Relaxed point defects in Sn3GeO5 (P21)

Each is one defect in a periodic cell, named by the atoms that it adds and removes. Nearby atoms may have rearranged, and its site needn't be the most stable one. Unless it was free, the lattice is the bulk crystal's, which may come from another functional.

One interstitial H atom (Ge8HO40Sn24, charge +1), loosely relaxed in r2SCAN:
73
Lattice="0.6618 0 -10.975 0.3309 -10.0368 -5.4875 -10.4516 0 -5.4737" pbc="T T T"
O -7.671 -8.735 -20.157
Ge -7.146 -9.795 -18.782
O -5.497 -9.259 -18.35
O -2.783 -9.109 -17.568
O -8.186 -9.174 -17.468
O -8.811 -3.3 -17.199
Sn -4.461 -5.038 -16.474
Sn -9.744 -4.996 -16.418
Sn -1.909 -7.502 -16.176
Sn -7.256 -7.56 -16.135
O -0.032 -8.329 -15.684
O -5.438 -8.504 -15.599
O -5.999 -4.049 -15.356
O -2.802 -9.066 -14.902
O -8.283 -9.025 -14.847
O -8.664 -4.227 -14.454
O -3.267 -4.233 -14.495
O -6.809 -6.502 -14.026
O -1.499 -6.529 -14.015
Ge -1.623 -4.758 -14.04
Ge -7.003 -4.739 -14.037
Sn -4.796 -7.555 -13.822
Sn 0.428 -7.523 -13.744
Sn -4.298 -2.552 -13.642
Sn -9.69 -2.505 -13.633
O -7.705 -1.484 -13.506
Ge -7.6 -9.798 -13.403
Ge -2.167 -9.814 -13.407
O -0.527 -9.275 -12.949
O -6.093 -9.015 -12.807
O -0.93 -4.024 -12.569
O -6.342 -4.026 -12.541
O -3.213 -9.125 -12.117
O -8.576 -9.153 -12.013
O -3.737 -3.406 -11.755
O -9.138 -3.32 -11.719
Sn -7.192 -7.608 -11.259
Sn -1.881 -2.542 -11.257
Sn -7.248 -2.532 -11.236
Sn -10.079 -5.026 -10.962
Sn -4.75 -5.038 -10.964
Sn -4.694 -0.051 -10.965
Sn -2.21 -7.497 -10.702
O -5.607 -8.472 -10.153
O -0.334 -8.322 -10.224
O -6.382 -4.13 -9.872
O -0.951 -4.117 -9.895
O -3.023 -9.131 -9.437
O -9.034 -4.278 -8.952
O -3.614 -4.258 -9.011
H -8.043 -7.796 -8.854
O -1.792 -6.549 -8.581
Ge -1.961 -4.777 -8.562
O -7.216 -6.572 -8.509
Ge -7.381 -4.803 -8.533
Sn -5.219 -7.524 -8.286
Sn 0.203 -7.504 -8.332
Sn -4.633 -2.548 -8.164
Sn -10.054 -2.559 -8.147
O -8.022 -1.516 -7.96
Ge -2.448 -9.822 -7.898
O -2.665 -1.542 -7.932
O -0.792 -9.278 -7.472
O -1.291 -4.079 -7.067
O -6.713 -4.076 -7.05
O -4.089 -3.421 -6.292
Sn -2.22 -2.57 -5.782
Sn -7.573 -2.477 -5.797
Sn 0.154 -10.011 -5.579
Sn 0.277 -0.006 -5.462
Sn -4.858 -0.101 -5.295
O -1.258 -4.14 -4.406
O -2.962 -1.542 -2.422

One interstitial H atom (Ge8HO40Sn24, charge -1), loosely relaxed in r2SCAN:
73
Lattice="0.6618 0 -10.975 0.3309 -10.0368 -5.4875 -10.4516 0 -5.4737" pbc="T T T"
O -7.831 -9.024 -20.402
Ge -7.202 -9.769 -18.9
O -5.545 -9.27 -18.441
H -7.901 -5.403 -18.252
O -8.214 -9.058 -17.59
O -2.8 -9.185 -17.543
O -8.837 -3.278 -17.242
Sn -9.756 -10.025 -16.474
Sn -4.402 -4.98 -16.4
Sn -1.911 -7.566 -16.175
Sn -7.237 -7.498 -16.143
O -5.367 -8.361 -15.682
O -0.024 -8.385 -15.7
O -5.987 -4.065 -15.281
O -8.143 -9.055 -14.907
O -2.803 -9.084 -14.882
O -8.631 -4.226 -14.495
O -3.287 -4.251 -14.421
O -6.811 -6.53 -14.026
O -1.457 -6.529 -14.038
Ge -7.008 -4.762 -13.967
Ge -1.621 -4.76 -14.019
Sn -4.822 -7.552 -13.768
Sn 0.517 -7.534 -13.813
Sn -9.611 -2.48 -13.686
Sn -4.311 -2.539 -13.566
Ge -7.518 -9.752 -13.391
Ge -2.127 -9.831 -13.409
O -2.32 -1.566 -13.375
O -7.724 -1.481 -13.443
O -5.863 -9.254 -12.952
O -0.488 -9.247 -12.971
O -0.981 -4.065 -12.506
O -6.444 -4.107 -12.41
O -3.141 -9.154 -12.081
O -8.559 -9.086 -12.095
O -9.237 -3.391 -11.826
O -3.782 -3.392 -11.675
Sn -1.899 -2.554 -11.196
Sn 0.661 -4.99 -11.019
Sn -4.788 -0.028 -10.986
Sn -10.092 -10.032 -10.947
Sn -4.833 -5.048 -10.905
Sn -7.448 -2.685 -10.916
Sn -2.209 -7.568 -10.681
Sn -7.517 -7.483 -10.676
O -5.672 -8.424 -10.203
O -0.311 -8.376 -10.209
O -0.993 -4.162 -9.863
O -6.321 -4.142 -9.673
O -3.079 -9.146 -9.421
O -8.834 -3.914 -9.257
O -3.662 -4.335 -8.925
O -6.997 -6.574 -8.689
O -1.788 -6.59 -8.531
Ge -1.994 -4.822 -8.528
Sn -5.142 -7.569 -8.304
Sn 0.189 -7.558 -8.289
Ge -7.527 -4.863 -8.302
Sn -10.004 -2.438 -8.194
Sn -4.824 -2.668 -8.147
Ge -2.457 -9.841 -7.903
O -2.598 -1.55 -7.917
O -8.026 -1.476 -7.879
O -0.812 -9.291 -7.481
O -1.384 -4.137 -7.006
O -6.542 -3.895 -7.048
O -4.092 -3.331 -6.217
Sn -2.223 -2.469 -5.865
Sn -7.61 -2.468 -5.719
Sn 0.236 -5.013 -5.523
Sn -5.044 -0.05 -5.486
O -1.261 -4.068 -4.339

One interstitial H atom (Ge8HO40Sn24, atomic moments summing to 0.5 μB), loosely relaxed in r2SCAN:
73
Lattice="0.6618 0 -10.975 0.3309 -10.0368 -5.4875 -10.4516 0 -5.4737" pbc="T T T"
Sn -9.429 -10.021 -21.903
O -7.826 -9.071 -20.394
Ge -7.195 -9.792 -18.888
O -5.545 -9.272 -18.453
O -8.209 -9.125 -17.566
O -2.809 -9.112 -17.559
O -8.877 -3.271 -17.149
H -9.327 -2.537 -16.65
Sn -4.363 -5.035 -16.433
Sn -7.261 -7.518 -16.176
Sn -1.867 -7.525 -16.17
O -5.382 -8.364 -15.7
O 0.021 -8.359 -15.693
O -5.944 -4.055 -15.34
O -2.777 -9.059 -14.894
O -8.164 -9.05 -14.898
O -8.662 -4.261 -14.457
O -3.237 -4.232 -14.479
O -6.809 -6.513 -14.07
Ge -6.998 -4.747 -14.051
O -1.431 -6.531 -14.04
Ge -1.593 -4.765 -14.026
Sn -4.851 -7.537 -13.792
Sn 0.539 -7.533 -13.776
Sn -4.273 -2.512 -13.655
Sn -9.672 -2.522 -13.634
Ge -7.505 -9.772 -13.41
Ge -2.128 -9.772 -13.397
O -7.699 -1.522 -13.406
O -2.29 -1.522 -13.363
O -5.859 -9.251 -12.968
O -0.472 -9.259 -12.977
O -0.987 -4.09 -12.495
O -6.353 -4.05 -12.541
O -8.528 -9.125 -12.079
O -3.134 -9.099 -12.065
O -9.147 -3.357 -11.729
O -3.762 -3.354 -11.749
Sn -7.253 -2.507 -11.269
Sn -1.894 -2.51 -11.253
Sn 0.546 -5.123 -10.981
Sn -4.75 -5.027 -10.993
Sn -4.737 -0.011 -10.964
Sn -7.564 -7.519 -10.689
Sn -2.189 -7.532 -10.665
O -5.694 -8.372 -10.192
O -0.313 -8.392 -10.202
O -6.336 -4.096 -9.866
O -0.945 -4.154 -9.845
O -3.085 -9.079 -9.399
O -3.602 -4.261 -8.964
O -9.005 -4.229 -8.919
O -7.17 -6.535 -8.564
O -1.778 -6.567 -8.511
Ge -7.348 -4.769 -8.546
Ge -1.964 -4.803 -8.515
Sn -9.986 -2.41 -8.379
Sn 0.222 -7.571 -8.288
Sn -5.201 -7.545 -8.275
Sn -4.593 -2.509 -8.189
Ge -2.448 -9.791 -7.895
O -8.01 -1.506 -7.94
O -2.647 -1.505 -7.887
O -0.787 -9.291 -7.466
O -6.741 -4.094 -7.019
O -1.324 -4.07 -7.018
O -4.103 -3.346 -6.262
Sn -2.23 -2.489 -5.764
Sn -7.401 -2.449 -5.82
Sn 0.287 -5.033 -5.543
Sn 0.328 -0.033 -5.503
Sn -5.021 -0.009 -5.443
O -1.217 -4.069 -4.346
